Relaxed structures: Fm-3m SrF2(111) on Fm-3m CsF(100)

6 cells of SrF2(111) on 5 of CsF(100), with [10-1] along [011]; the film is strained by +3.1% and −0.8% in the plane and −0.8% along its normal. The learned potential PET-MAD placed the film on the substrate, for up to three pairs of terminations. DFT then relaxed up to 6 Å on each side of the interface, with the rest of the substrate held and the rest of the film rigid, and the same atoms of each slab alone.

The interface (35 Cs, 107 F and 36 Sr atoms), relaxed in r2SCAN+rVV10:
178
Lattice="4.2077 0 0 0 21.0388 0 0 0 51.84" pbc="T T F"
Cs 4.205 0.002 6.519
Cs 4.205 4.209 6.519
Cs 4.205 8.417 6.519
Cs 4.205 12.625 6.519
Cs 4.205 16.832 6.519
F 2.099 2.104 6.63
F 2.099 6.312 6.63
F 2.099 10.52 6.63
F 2.099 14.728 6.63
F 2.099 18.935 6.63
F 4.207 0.008 9.463
Cs 2.111 2.112 9.533
F 4.207 4.216 9.463
Cs 2.111 6.32 9.533
F 4.207 8.424 9.463
Cs 2.111 10.527 9.533
F 4.207 12.632 9.463
Cs 2.111 14.735 9.533
F 4.207 16.839 9.463
Cs 2.111 18.943 9.533
Cs 0 0 12.521
F 2.104 2.104 12.521
Cs 0 4.208 12.521
F 2.104 6.312 12.521
Cs 0 8.415 12.521
F 2.104 10.519 12.521
Cs 0 12.623 12.521
F 2.104 14.727 12.521
Cs 0 16.831 12.521
F 2.104 18.935 12.521
F 0 0 15.497
Cs 2.104 2.104 15.497
F 0 4.208 15.497
Cs 2.104 6.312 15.497
F 0 8.415 15.497
Cs 2.104 10.519 15.497
F 0 12.623 15.497
Cs 2.104 14.727 15.497
F 0 16.831 15.497
Cs 2.104 18.935 15.497
Cs 0 0 18.472
F 2.104 2.104 18.472
Cs 0 4.208 18.472
F 2.104 6.312 18.472
Cs 0 8.415 18.472
F 2.104 10.519 18.472
Cs 0 12.623 18.472
F 2.104 14.727 18.472
Cs 0 16.831 18.472
F 2.104 18.935 18.472
Cs 2.147 2.082 21.407
F 0.031 4.279 21.379
Cs 2.132 6.296 21.436
F 4.199 12.604 21.441
Cs 2.088 14.752 21.419
Cs 2.094 10.498 21.456
Cs 2.115 18.977 21.542
F 0.03 20.998 21.528
F 0.01 8.314 21.57
F 4.202 16.937 21.559
F 2.32 2.199 24.194
F 1.881 14.796 24.218
Cs 0.21 4.192 24.348
F 2.077 10.422 24.307
Cs 4.136 12.613 24.397
Cs 4.179 8.357 24.581
Cs 3.95 16.829 24.568
Cs 0.234 0.167 24.65
F 2.337 6.047 25.281
F 2.378 19.244 25.251
F 2.509 0.965 27.136
F 0.367 4.431 27.207
F 2.538 8.238 27.205
F 0.4 11.572 27.205
F 0.366 18.317 27.203
F 2.591 14.991 27.266
Sr 2.473 5.719 27.753
Sr 2.473 19.576 27.762
Sr 0.402 2.128 28.042
Sr 0.44 9.246 28.097
Sr 2.515 12.688 28.083
Sr 0.455 16.125 28.141
F 0.401 6.873 28.712
F 0.393 20.778 28.702
F 2.496 3.296 28.792
F 2.529 10.392 28.895
F 0.429 13.784 28.881
F 2.527 17.271 28.858
F 2.507 5.697 30.39
F 2.503 19.697 30.406
F 0.404 2.158 30.462
F 0.418 9.193 30.505
F 2.519 12.705 30.516
F 0.418 16.189 30.54
Sr 0.405 6.803 31.229
Sr 0.404 20.837 31.223
Sr 2.51 3.342 31.259
Sr 2.519 10.336 31.332
Sr 0.412 13.849 31.335
Sr 2.519 17.39 31.299
F 2.514 0.977 32.096
F 0.41 4.483 32.096
F 2.514 7.99 32.096
F 0.41 11.496 32.096
F 2.514 15.002 32.096
F 0.41 18.509 32.096
F 2.514 3.345 33.769
F 0.411 6.851 33.769
F 2.514 10.358 33.769
F 0.411 13.864 33.769
F 2.514 17.371 33.769
F 0.411 20.877 33.769
Sr 2.514 0.992 34.586
Sr 0.41 4.499 34.586
Sr 2.514 8.005 34.586
Sr 0.41 11.512 34.586
Sr 2.514 15.018 34.586
Sr 0.41 18.525 34.586
F 0.41 2.146 35.402
F 2.514 5.652 35.402
F 0.41 9.158 35.402
F 2.514 12.665 35.402
F 0.41 16.171 35.402
F 2.514 19.678 35.402
F 2.514 1.007 37.075
F 0.411 4.514 37.075
F 2.514 8.02 37.075
F 0.411 11.527 37.075
F 2.514 15.033 37.075
F 0.411 18.54 37.075
Sr 0.41 2.161 37.891
Sr 2.514 5.668 37.891
Sr 0.41 9.174 37.891
Sr 2.514 12.681 37.891
Sr 0.41 16.187 37.891
Sr 2.514 19.694 37.891
F 2.514 3.314 38.707
F 0.41 6.821 38.707
F 2.514 10.327 38.707
F 0.41 13.834 38.707
F 2.514 17.34 38.707
F 0.41 20.847 38.707
F 0.411 2.176 40.38
F 2.514 5.683 40.38
F 0.411 9.189 40.38
F 2.514 12.696 40.38
F 0.411 16.202 40.38
F 2.514 19.709 40.38
Sr 2.51 3.33 41.199
Sr 0.406 6.837 41.199
Sr 2.51 10.343 41.199
Sr 0.406 13.85 41.199
Sr 2.51 17.356 41.199
Sr 0.406 20.863 41.199
F 2.515 0.978 42.021
F 0.411 4.484 42.021
F 2.515 7.991 42.021
F 0.411 11.497 42.021
F 2.515 15.004 42.021
F 0.411 18.51 42.021
F 2.517 3.359 43.664
F 0.413 6.866 43.664
F 2.517 10.372 43.664
F 0.413 13.879 43.664
F 2.517 17.385 43.664
F 0.413 20.892 43.664
Sr 2.516 1.006 44.485
Sr 0.412 4.513 44.485
Sr 2.516 8.019 44.485
Sr 0.412 11.526 44.485
Sr 2.516 15.032 44.485
Sr 0.412 18.539 44.485
F 0.414 2.172 45.277
F 2.518 5.678 45.277
F 0.414 9.185 45.277
F 2.518 12.691 45.277
F 0.414 16.198 45.277
F 2.518 19.704 45.277

The strained slab of Fm-3m SrF2(111) alone (72 F and 36 Sr atoms), relaxed in r2SCAN+rVV10:
108
Lattice="4.2077 0 0 0 21.0388 0 0 0 32" pbc="T T F"
F 2.518 0.982 6.959
F 0.414 4.488 6.959
F 2.518 7.995 6.959
F 0.414 11.501 6.959
F 2.518 15.007 6.959
F 0.414 18.514 6.959
Sr 0.412 2.146 7.752
Sr 2.516 5.653 7.752
Sr 0.412 9.159 7.752
Sr 2.516 12.666 7.752
Sr 0.412 16.172 7.752
Sr 2.516 19.678 7.752
F 2.517 3.302 8.575
F 0.413 6.808 8.575
F 2.517 10.315 8.575
F 0.413 13.821 8.575
F 2.517 17.327 8.575
F 0.413 20.834 8.575
F 0.413 2.179 10.215
F 2.517 5.685 10.215
F 0.413 9.192 10.215
F 2.517 12.698 10.215
F 0.413 16.204 10.215
F 2.517 19.711 10.215
Sr 2.515 3.331 11.042
Sr 0.411 6.838 11.042
Sr 2.515 10.344 11.042
Sr 0.411 13.851 11.042
Sr 2.515 17.357 11.042
Sr 0.411 20.864 11.042
F 2.515 0.98 11.86
F 0.411 4.486 11.86
F 2.515 7.993 11.86
F 0.411 11.499 11.86
F 2.515 15.005 11.86
F 0.411 18.512 11.86
F 2.516 3.348 13.533
F 0.412 6.854 13.533
F 2.516 10.361 13.533
F 0.412 13.867 13.533
F 2.516 17.374 13.533
F 0.412 20.88 13.533
Sr 2.516 0.995 14.35
Sr 0.412 4.502 14.35
Sr 2.516 8.008 14.35
Sr 0.412 11.515 14.35
Sr 2.516 15.021 14.35
Sr 0.412 18.528 14.35
F 0.411 2.148 15.166
F 2.515 5.655 15.166
F 0.411 9.161 15.166
F 2.515 12.668 15.166
F 0.411 16.174 15.166
F 2.515 19.681 15.166
F 2.516 1.01 16.839
F 0.412 4.517 16.839
F 2.516 8.023 16.839
F 0.412 11.53 16.839
F 2.516 15.036 16.839
F 0.412 18.543 16.839
Sr 0.412 2.164 17.655
Sr 2.516 5.671 17.655
Sr 0.412 9.177 17.655
Sr 2.516 12.684 17.655
Sr 0.412 16.19 17.655
Sr 2.516 19.697 17.655
F 2.515 3.317 18.471
F 0.411 6.824 18.471
F 2.515 10.33 18.471
F 0.411 13.837 18.471
F 2.515 17.343 18.471
F 0.411 20.85 18.471
F 0.412 2.179 20.144
F 2.516 5.686 20.144
F 0.412 9.192 20.144
F 2.516 12.699 20.144
F 0.412 16.205 20.144
F 2.516 19.712 20.144
Sr 2.511 3.333 20.963
Sr 0.407 6.84 20.963
Sr 2.511 10.346 20.963
Sr 0.407 13.853 20.963
Sr 2.511 17.359 20.963
Sr 0.407 20.866 20.963
F 2.516 0.981 21.785
F 0.412 4.487 21.785
F 2.516 7.994 21.785
F 0.412 11.5 21.785
F 2.516 15.007 21.785
F 0.412 18.513 21.785
F 2.519 3.362 23.429
F 0.415 6.869 23.429
F 2.519 10.375 23.429
F 0.415 13.882 23.429
F 2.519 17.388 23.429
F 0.415 20.895 23.429
Sr 2.517 1.009 24.249
Sr 0.413 4.516 24.249
Sr 2.517 8.022 24.249
Sr 0.413 11.529 24.249
Sr 2.517 15.035 24.249
Sr 0.413 18.542 24.249
F 0.416 2.175 25.041
F 2.52 5.681 25.041
F 0.416 9.188 25.041
F 2.52 12.694 25.041
F 0.416 16.201 25.041
F 2.52 19.707 25.041
